Relaxed surfaces of TiW7 (P4/mmm)

Miller indices refer to the conventional cell with roughly a = 4.5 Å, c = 6.4 Å. A slab's termination, or an adsorbate's site, needn't be the most stable one. Unless it was free, the lattice is the bulk crystal's, which may come from another functional.

A (100) slab with H added as an adsorbate (HTi4W28), relaxed in RPBE with the first 16 atoms held:
33
Lattice="4.5166 6.3818 0 -4.5166 6.3818 0 0 0 21.5148" pbc="T T F"
W 0 1.603 6.173
W -2.258 3.191 6.199
W 2.258 3.191 6.199
W 0 4.778 6.173
W -2.258 6.382 6.224
W 2.258 6.382 6.224
W 0 7.985 6.173
W 0 11.16 6.173
Ti 0 0 8.378
W 0 3.191 8.378
W -2.258 4.782 8.378
W 2.258 4.782 8.378
Ti 0 6.382 8.378
W -2.258 7.981 8.378
W 2.258 7.981 8.378
W 0 9.573 8.378
W -2.26 3.193 10.641
W -0.006 4.793 10.642
W 0.001 7.973 10.644
W -2.259 9.569 10.645
W -0.001 11.174 10.645
W -0.001 1.591 10.65
W -2.256 6.386 10.671
W 2.256 6.378 10.666
W -0.028 3.181 12.812
W -2.25 4.743 12.825
W 2.266 4.746 12.816
W -2.251 8.011 12.828
W 2.222 8.012 12.816
W -0.009 9.579 12.786
Ti -0.006 6.365 12.942
Ti 4.508 6.386 12.963
H 0.73 1.707 13.96

A (100) slab with H added as an adsorbate (HTi4W28), relaxed in RPBE with the first 16 atoms held:
33
Lattice="4.5166 6.3818 0 -4.5166 6.3818 0 0 0 21.5148" pbc="T T F"
W 0 1.603 6.173
W -2.258 3.191 6.199
W 2.258 3.191 6.199
W 0 4.778 6.173
W -2.258 6.382 6.224
W 2.258 6.382 6.224
W 0 7.985 6.173
W 0 11.16 6.173
Ti 0 0 8.378
W 0 3.191 8.378
W -2.258 4.782 8.378
W 2.258 4.782 8.378
Ti 0 6.382 8.378
W -2.258 7.981 8.378
W 2.258 7.981 8.378
W 0 9.573 8.378
W 0.002 1.588 10.647
W -2.256 3.193 10.638
W 0.001 4.789 10.647
W 0.001 7.974 10.647
W -2.256 9.571 10.638
W 0.002 11.176 10.647
W -2.256 6.382 10.667
W 2.257 6.382 10.669
W -0.002 3.19 12.79
W 2.261 4.711 12.817
W -2.252 4.763 12.848
W -2.252 8.001 12.848
W 2.261 8.052 12.817
W -0.002 9.574 12.79
Ti 0.053 6.382 12.941
Ti 4.48 6.382 12.939
H -2.735 6.382 13.888

A (100) slab with H added as an adsorbate (HTi4W28), relaxed in RPBE with the first 16 atoms held:
33
Lattice="4.5166 6.3818 0 -4.5166 6.3818 0 0 0 21.5148" pbc="T T F"
W 0 1.603 6.173
W -2.258 3.191 6.199
W 2.258 3.191 6.199
W 0 4.778 6.173
W -2.258 6.382 6.224
W 2.258 6.382 6.224
W 0 7.985 6.173
W 0 11.16 6.173
Ti 0 0 8.378
W 0 3.191 8.378
W -2.258 4.782 8.378
W 2.258 4.782 8.378
Ti 0 6.382 8.378
W -2.258 7.981 8.378
W 2.258 7.981 8.378
W 0 9.573 8.378
W 0.002 1.589 10.648
W 2.258 3.193 10.634
W -0.002 4.793 10.648
W -0.002 7.971 10.648
W 2.258 9.57 10.634
W 0.002 11.175 10.648
W -2.258 6.382 10.666
W 2.258 6.382 10.672
W 0 3.191 12.792
W -2.258 4.74 12.843
W 2.258 4.725 12.816
W -2.258 8.023 12.843
W 2.258 8.039 12.816
W 0 9.573 12.792
Ti 0.024 6.382 12.954
Ti 4.493 6.382 12.954
H -2.258 6.382 13.918

A (100) slab with S added as an adsorbate (STi4W28), relaxed in RPBE with the first 16 atoms held:
33
Lattice="4.5166 6.3818 0 -4.5166 6.3818 0 0 0 21.5148" pbc="T T F"
W 0 1.603 6.173
W -2.258 3.191 6.199
W 2.258 3.191 6.199
W 0 4.778 6.173
W -2.258 6.382 6.224
W 2.258 6.382 6.224
W 0 7.985 6.173
W 0 11.16 6.173
Ti 0 0 8.378
W 0 3.191 8.378
W -2.258 4.782 8.378
W 2.258 4.782 8.378
Ti 0 6.382 8.378
W -2.258 7.981 8.378
W 2.258 7.981 8.378
W 0 9.573 8.378
W 2.258 3.209 10.615
W 2.258 9.555 10.615
W 0.014 1.588 10.655
W -0.014 4.794 10.655
W -2.258 6.382 10.671
W 2.258 6.382 10.683
W -0.014 7.97 10.655
W 0.014 11.176 10.655
W 0 3.191 12.778
W 2.258 4.747 12.798
W 2.258 8.017 12.798
W 0 9.573 12.778
W -2.259 4.696 12.876
W -2.259 8.068 12.876
Ti -4.484 6.382 13.015
Ti -0.033 6.381 13.015
S -2.259 6.382 14.595

A (100) slab with S added as an adsorbate (STi4W28), relaxed in RPBE with the first 16 atoms held:
33
Lattice="4.5166 6.3818 0 -4.5166 6.3818 0 0 0 21.5148" pbc="T T F"
W 0 1.603 6.173
W -2.258 3.191 6.199
W 2.258 3.191 6.199
W 0 4.778 6.173
W -2.258 6.382 6.224
W 2.258 6.382 6.224
W 0 7.985 6.173
W 0 11.16 6.173
Ti 0 0 8.378
W 0 3.191 8.378
W -2.258 4.782 8.378
W 2.258 4.782 8.378
Ti 0 6.382 8.378
W -2.258 7.981 8.378
W 2.258 7.981 8.378
W 0 9.573 8.378
W -0.001 1.613 10.626
W -0.001 7.94 10.606
W -2.246 9.577 10.65
W 2.246 9.577 10.65
W 0 11.17 10.649
W -0.001 4.791 10.663
W -2.265 6.376 10.675
W 2.264 6.376 10.675
W 0 3.231 12.774
W -2.252 8.024 12.803
W 2.252 8.023 12.803
W 0 9.5 12.799
Ti 0 0.121 12.911
W -2.3 4.775 12.884
W 2.299 4.774 12.884
Ti 0 6.369 12.922
S 0.001 11.138 14.553

A (112) slab with H added as an adsorbate (HTi4W28), relaxed in RPBE with the first 16 atoms held:
33
Lattice="6.3874 0 0 0 9.0292 0 0 0 21.5176" pbc="T T F"
Ti 0 4.512 6.068
W 3.194 0.013 6.238
W 1.604 2.219 6.183
W 4.784 2.219 6.183
W 3.194 4.485 6.228
W 1.623 6.793 6.195
W 4.764 6.793 6.195
W 0 9.02 6.201
Ti 3.194 2.245 8.394
W 0 2.269 8.357
W 1.597 4.507 8.367
W 4.791 4.507 8.367
W 0 6.746 8.362
W 3.194 6.766 8.381
W 1.591 9.021 8.386
W 4.797 9.021 8.386
Ti 0.003 -0.001 10.637
W 1.605 2.259 10.638
W 4.783 2.254 10.639
W 6.386 4.507 10.643
W 3.193 4.525 10.665
W 1.596 6.761 10.662
W 4.787 6.757 10.653
W 3.192 9.005 10.672
W 1.594 0.036 12.846
W 4.793 0.04 12.833
W 6.386 2.228 12.787
W 3.192 2.252 12.826
W 1.576 4.451 12.833
W 4.82 4.486 12.837
W 6.376 6.761 12.816
Ti 3.21 6.753 12.966
H 1.476 7.492 13.93

A (112) slab with H added as an adsorbate (HTi4W28), relaxed in RPBE with the first 16 atoms held:
33
Lattice="6.3874 0 0 0 9.0292 0 0 0 21.5176" pbc="T T F"
Ti 0 4.512 6.068
W 3.194 0.013 6.238
W 1.604 2.219 6.183
W 4.784 2.219 6.183
W 3.194 4.485 6.228
W 1.623 6.793 6.195
W 4.764 6.793 6.195
W 0 9.02 6.201
Ti 3.194 2.245 8.394
W 0 2.269 8.357
W 1.597 4.507 8.367
W 4.791 4.507 8.367
W 0 6.746 8.362
W 3.194 6.766 8.381
W 1.591 9.021 8.386
W 4.797 9.021 8.386
Ti 0 0.001 10.623
W 1.603 2.256 10.642
W 4.784 2.256 10.642
W 0 4.51 10.641
W 3.194 4.523 10.657
W 1.601 6.763 10.657
W 4.787 6.763 10.657
W 3.194 9.006 10.674
W 0 2.24 12.786
W 3.194 2.298 12.813
W 1.567 4.487 12.839
W 4.82 4.487 12.839
W 0 6.775 12.794
W 1.569 0.022 12.863
W 4.818 0.022 12.863
Ti 3.194 6.725 12.943
H 3.194 8.517 13.868

A (112) slab with H added as an adsorbate (HTi4W28), relaxed in RPBE with the first 16 atoms held:
33
Lattice="6.3874 0 0 0 9.0292 0 0 0 21.5176" pbc="T T F"
Ti 0 4.512 6.068
W 3.194 0.013 6.238
W 1.604 2.219 6.183
W 4.784 2.219 6.183
W 3.194 4.485 6.228
W 1.623 6.793 6.195
W 4.764 6.793 6.195
W 0 9.02 6.201
Ti 3.194 2.245 8.394
W 0 2.269 8.357
W 1.597 4.507 8.367
W 4.791 4.507 8.367
W 0 6.746 8.362
W 3.194 6.766 8.381
W 1.591 9.021 8.386
W 4.797 9.021 8.386
Ti 0 0.005 10.642
W 1.605 2.259 10.639
W 4.782 2.259 10.639
W 0 4.508 10.637
W 3.194 4.529 10.661
W 1.598 6.761 10.657
W 4.79 6.761 10.657
W 3.194 9.011 10.671
W 0 2.263 12.784
W 3.194 2.267 12.826
W 1.57 4.487 12.839
W 4.817 4.487 12.839
W 0 6.755 12.792
W 1.613 0.047 12.857
W 4.775 0.047 12.857
Ti 3.194 6.741 12.957
H 0 8.346 13.885

A (112) slab with S added as an adsorbate (STi4W28), relaxed in RPBE with the first 16 atoms held:
33
Lattice="6.3874 0 0 0 9.0292 0 0 0 21.5176" pbc="T T F"
Ti 0 4.512 6.068
W 3.194 0.013 6.238
W 1.604 2.219 6.183
W 4.784 2.219 6.183
W 3.194 4.485 6.228
W 1.623 6.793 6.195
W 4.764 6.793 6.195
W 0 9.02 6.201
Ti 3.194 2.245 8.394
W 0 2.269 8.357
W 1.597 4.507 8.367
W 4.791 4.507 8.367
W 0 6.746 8.362
W 3.194 6.766 8.381
W 1.591 9.021 8.386
W 4.797 9.021 8.386
W 1.609 2.251 10.647
W 4.779 2.251 10.647
W 0 4.509 10.637
Ti 0 9.021 10.582
W 3.194 4.523 10.667
W 1.602 6.764 10.658
W 4.786 6.763 10.658
W 3.194 9.005 10.671
W 1.506 0.001 12.845
W 4.881 0.001 12.845
W 0 2.251 12.767
W 1.579 4.481 12.83
W 4.808 4.481 12.83
W 0 6.773 12.791
W 3.194 2.276 12.881
Ti 3.194 6.762 13.018
S 3.194 0.252 14.548

A (112) slab with S added as an adsorbate (STi4W28), relaxed in RPBE with the first 16 atoms held:
33
Lattice="6.3874 0 0 0 9.0292 0 0 0 21.5176" pbc="T T F"
Ti 0 4.512 6.068
W 3.194 0.013 6.238
W 1.604 2.219 6.183
W 4.784 2.219 6.183
W 3.194 4.485 6.228
W 1.623 6.793 6.195
W 4.764 6.793 6.195
W 0 9.02 6.201
Ti 3.194 2.245 8.394
W 0 2.269 8.357
W 1.597 4.507 8.367
W 4.791 4.507 8.367
W 0 6.746 8.362
W 3.194 6.766 8.381
W 1.591 9.021 8.386
W 4.797 9.021 8.386
Ti 0 0.002 10.642
W 3.194 9.008 10.605
W 1.598 2.256 10.653
W 4.79 2.256 10.653
W 0 4.508 10.65
W 3.194 4.528 10.656
W 1.592 6.766 10.664
W 4.796 6.766 10.664
W 1.7 0.027 12.826
W 4.688 0.027 12.826
W 3.194 2.282 12.822
W 1.556 4.481 12.826
W 4.831 4.481 12.826
W 0 6.767 12.846
W 0 2.239 12.854
Ti 3.194 6.738 12.929
S 0 8.923 14.518

A (100) slab with CO added as an adsorbate (COTi4W28), relaxed in RPBE with the first 16 atoms held:
34
Lattice="4.5166 6.3818 0 -4.5166 6.3818 0 0 0 21.5148" pbc="T T F"
W 0 1.603 6.173
W -2.258 3.191 6.199
W 2.258 3.191 6.199
W 0 4.778 6.173
W -2.258 6.382 6.224
W 2.258 6.382 6.224
W 0 7.985 6.173
W 0 11.16 6.173
Ti 0 0 8.378
W 0 3.191 8.378
W -2.258 4.782 8.378
W 2.258 4.782 8.378
Ti 0 6.382 8.378
W -2.258 7.981 8.378
W 2.258 7.981 8.378
W 0 9.573 8.378
W -2.258 3.211 10.62
W -2.258 9.548 10.605
W -0.024 1.589 10.661
W 0.018 4.789 10.657
W -2.258 6.385 10.679
W 2.258 6.383 10.664
W 0.024 7.971 10.661
W -0.018 11.171 10.657
W -0.017 3.195 12.785
W -2.258 4.749 12.799
W -2.258 8.08 12.792
W 0.017 9.576 12.785
W 2.258 4.786 12.896
W 2.258 8.029 12.937
Ti -4.509 6.375 13.001
Ti -0.008 6.375 13.001
C 2.258 6.203 14.258
O 2.258 7.273 14.979

A (100) slab with CO added as an adsorbate (COTi4W28), relaxed in RPBE with the first 16 atoms held:
34
Lattice="4.5166 6.3818 0 -4.5166 6.3818 0 0 0 21.5148" pbc="T T F"
W 0 1.603 6.173
W -2.258 3.191 6.199
W 2.258 3.191 6.199
W 0 4.778 6.173
W -2.258 6.382 6.224
W 2.258 6.382 6.224
W 0 7.985 6.173
W 0 11.16 6.173
Ti 0 0 8.378
W 0 3.191 8.378
W -2.258 4.782 8.378
W 2.258 4.782 8.378
Ti 0 6.382 8.378
W -2.258 7.981 8.378
W 2.258 7.981 8.378
W 0 9.573 8.378
W 2.254 9.547 10.602
W -2.248 9.586 10.627
W 0.017 1.589 10.657
W -0.016 4.789 10.661
W -2.261 6.386 10.658
W 2.263 6.38 10.687
W -0.017 7.972 10.659
W 0.015 11.176 10.663
W 0 3.209 12.776
W 2.267 4.748 12.809
W 2.242 8.084 12.795
W -0.038 9.574 12.794
W -2.261 4.764 12.876
W -2.256 8.019 12.89
Ti -0.004 6.379 12.999
Ti 0.003 0.042 13.073
C -2.519 6.178 14.207
O -3.121 7.189 14.781

A (112) slab with CO added as an adsorbate (COTi4W28), relaxed in RPBE with the first 16 atoms held:
34
Lattice="6.3874 0 0 0 9.0292 0 0 0 21.5176" pbc="T T F"
Ti 0 4.512 6.068
W 3.194 0.013 6.238
W 1.604 2.219 6.183
W 4.784 2.219 6.183
W 3.194 4.485 6.228
W 1.623 6.793 6.195
W 4.764 6.793 6.195
W 0 9.02 6.201
Ti 3.194 2.245 8.394
W 0 2.269 8.357
W 1.597 4.507 8.367
W 4.791 4.507 8.367
W 0 6.746 8.362
W 3.194 6.766 8.381
W 1.591 9.021 8.386
W 4.797 9.021 8.386
W 4.786 2.245 10.63
W 0.003 4.5 10.646
W 4.79 6.774 10.628
Ti 0.017 9.026 10.643
W 1.604 2.261 10.652
W 3.201 4.52 10.664
W 1.599 6.758 10.658
W 3.19 9.006 10.674
W 4.802 0.064 12.829
W 3.193 2.219 12.83
W 6.383 2.199 12.795
W 4.818 4.445 12.802
W 6.294 6.758 12.779
W 1.622 0.037 12.897
W 1.606 4.477 12.946
Ti 3.26 6.782 12.95
C 1.55 6.038 14.151
O 1.742 7.321 14.45

A (112) slab with CO added as an adsorbate (COTi4W28), relaxed in RPBE with the first 16 atoms held:
34
Lattice="6.3874 0 0 0 9.0292 0 0 0 21.5176" pbc="T T F"
Ti 0 4.512 6.068
W 3.194 0.013 6.238
W 1.604 2.219 6.183
W 4.784 2.219 6.183
W 3.194 4.485 6.228
W 1.623 6.793 6.195
W 4.764 6.793 6.195
W 0 9.02 6.201
Ti 3.194 2.245 8.394
W 0 2.269 8.357
W 1.597 4.507 8.367
W 4.791 4.507 8.367
W 0 6.746 8.362
W 3.194 6.766 8.381
W 1.591 9.021 8.386
W 4.797 9.021 8.386
Ti 6.38 0.002 10.623
W 1.609 2.248 10.63
W 0.013 4.496 10.622
W 4.789 2.264 10.651
W 3.187 4.532 10.658
W 1.592 6.78 10.657
W 4.785 6.756 10.668
W 3.192 9.004 10.673
W 1.577 0.052 12.843
W 4.793 0.051 12.841
W 0.006 2.211 12.8
W 3.198 2.235 12.835
W 1.542 4.46 12.783
W 0.021 6.817 12.773
W 4.79 4.481 12.912
Ti 3.17 6.812 13.073
C 4.236 5.477 14.53
O 3.689 6.271 15.278

A (112) slab with CO added as an adsorbate (COTi4W28), relaxed in RPBE with the first 16 atoms held:
34
Lattice="6.3874 0 0 0 9.0292 0 0 0 21.5176" pbc="T T F"
Ti 0 4.512 6.068
W 3.194 0.013 6.238
W 1.604 2.219 6.183
W 4.784 2.219 6.183
W 3.194 4.485 6.228
W 1.623 6.793 6.195
W 4.764 6.793 6.195
W 0 9.02 6.201
Ti 3.194 2.245 8.394
W 0 2.269 8.357
W 1.597 4.507 8.367
W 4.791 4.507 8.367
W 0 6.746 8.362
W 3.194 6.766 8.381
W 1.591 9.021 8.386
W 4.797 9.021 8.386
W 1.604 2.252 10.646
W 4.777 2.253 10.64
W 0.005 4.503 10.633
Ti 6.37 9.028 10.584
W 3.199 4.527 10.674
W 1.598 6.765 10.673
W 4.789 6.758 10.669
W 3.197 9.002 10.656
W 6.38 2.235 12.781
W 4.833 4.441 12.843
W 1.592 4.468 12.842
W 0.026 6.738 12.786
W 4.83 0.019 12.859
W 3.189 2.28 12.851
W 1.568 9.027 12.872
Ti 3.23 6.728 13.069
C 3.022 8.742 14.172
O 3.975 8.063 14.751
